Relaxed structures: Hg0.0625Zn0.9375Te/MgS on Hg0.1875Cd0.8125S(001)

Each layer is strained to the substrate's lattice, and an alloy is one quasirandom cell.

Bulk Hg0.0625Zn0.9375Te, strained in its (001) plane (Hg0.0625Zn0.9375Te), relaxed in r2SCAN+rVV10:
{"group": "P-4m2", "cell": {"a": 8.303, "c": 12.768}, "sites": [["Hg", "1a", 0, 0, 0], ["Te", "4j", 0, 0.2502, 0.3752], ["Te", "4j", 0, 0.2621, 0.8669], ["Te", "4k", 0.2498, 0.5, 0.1247], ["Te", "4k", 0.2513, 0.5, 0.6228], ["Zn", "1b", 0.5, 0.5, 0], ["Zn", "1c", 0.5, 0.5, 0.5], ["Zn", "1d", 0, 0, 0.5], ["Zn", "2g", 0, 0.5, 0.0003], ["Zn", "2g", 0, 0.5, 0.4996], ["Zn", "8l", 0.2519, 0.2534, 0.2523]]}

Bulk MgS, strained in its (001) plane (MgS), relaxed in r2SCAN+rVV10:
{"group": "Imm2", "cell": {"a": 4.151, "b": 4.151, "c": 5.296}, "sites": [["Mg", "2b", 0, 0.5, 0.1249], ["S", "2a", 0, 0, 0.8751]]}

A superlattice of the two layers (2 Hg, 24 Mg, 24 S, 24 Te and 22 Zn atoms), relaxed in r2SCAN:
96
Lattice="8.3028 0 0 0 8.3028 0 0 0 35.1348" pbc="T T T"
Hg 0 0 0.806
Zn 4.151 0 0.776
Zn 0 4.151 0.767
Zn 4.151 4.151 0.813
Te 2.063 4.151 2.388
Te 6.24 4.151 2.388
Te 2.183 0 2.485
Te 6.12 0 2.485
Zn 2.087 2.107 4.012
Zn 6.216 2.107 4.012
Zn 2.087 6.196 4.012
Zn 6.216 6.196 4.012
Te 0 2.076 5.583
Te 4.151 2.083 5.601
Te 0 6.227 5.583
Te 4.151 6.22 5.601
Zn 0 0 7.182
Zn 4.151 0 7.183
Zn 0 4.151 7.175
Zn 4.151 4.151 7.173
Te 2.088 4.151 8.743
Te 6.215 4.151 8.743
Te 2.078 0 8.77
Te 6.225 0 8.77
Zn 2.103 2.091 10.342
Zn 6.2 2.091 10.342
Zn 2.103 6.212 10.342
Zn 6.2 6.212 10.342
Te 0 2.173 11.864
Te 0 6.13 11.864
Te 4.151 2.074 11.967
Te 4.151 6.229 11.967
Hg 0 0 13.576
Zn 4.151 0 13.56
Zn 0 4.151 13.566
Zn 4.151 4.151 13.56
Te 2.077 4.151 15.152
Te 6.226 4.151 15.152
Te 2.182 0 15.266
Te 6.121 0 15.266
Zn 2.096 2.107 16.789
Zn 6.207 2.107 16.789
Zn 2.096 6.196 16.789
Zn 6.207 6.196 16.789
Te 0 2.082 18.339
Te 0 6.22 18.339
Te 4.151 2.101 18.389
Te 4.151 6.202 18.389
Mg 0 0 20.119
Mg 4.151 0 20.139
Mg 0 4.151 20.133
Mg 4.151 4.151 20.188
S 2.07 0 21.468
S 6.233 0 21.468
S 2.063 4.151 21.49
S 6.24 4.151 21.49
Mg 2.072 2.071 22.806
Mg 6.231 2.071 22.806
Mg 2.072 6.232 22.806
Mg 6.231 6.232 22.806
S 0 2.074 24.119
S 4.151 2.075 24.113
S 0 6.228 24.119
S 4.151 6.228 24.113
Mg 0 0 25.435
Mg 4.151 0 25.438
Mg 0 4.151 25.437
Mg 4.151 4.151 25.439
S 2.072 0 26.744
S 6.231 0 26.744
S 2.074 4.151 26.752
S 6.229 4.151 26.752
Mg 2.067 2.071 28.07
Mg 6.236 2.071 28.07
Mg 2.067 6.232 28.07
Mg 6.236 6.232 28.07
S 0 2.07 29.396
S 4.151 2.059 29.362
S 0 6.232 29.396
S 4.151 6.244 29.362
Mg 4.151 4.151 30.647
Mg 0 0 30.733
Mg 4.151 0 30.708
Mg 0 4.151 30.719
S 2.085 0 32.043
S 6.218 0 32.043
S 2.11 4.151 31.982
S 6.193 4.151 31.982
Mg 2.106 2.099 33.333
Mg 6.197 2.099 33.333
Mg 2.106 6.204 33.333
Mg 6.197 6.204 33.333
S 0 2.218 34.565
S 0 6.085 34.565
S 4.151 2.079 34.705
S 4.151 6.224 34.705
